Relaxed surfaces of HfS2As2 (R-3m)

Miller indices refer to the conventional cell with roughly a = 3.6 Å, c = 31.2 Å. A slab's termination, or an adsorbate's site, needn't be the most stable one. Unless it was free, the lattice is the bulk crystal's, which may come from another functional.

A (0001) slab (2 As, 1 Hf and 2 S atoms), relaxed in r2SCAN+rVV10 with the first atom held:
5
Lattice="3.6084 0 0 -1.8042 3.125 0 0 0 22.4959" pbc="T T F"
S 0 2.083 10.399
S 0 0 7.501
Hf 1.804 1.042 8.948
As 1.804 1.042 13.673
As 0 0 15.033
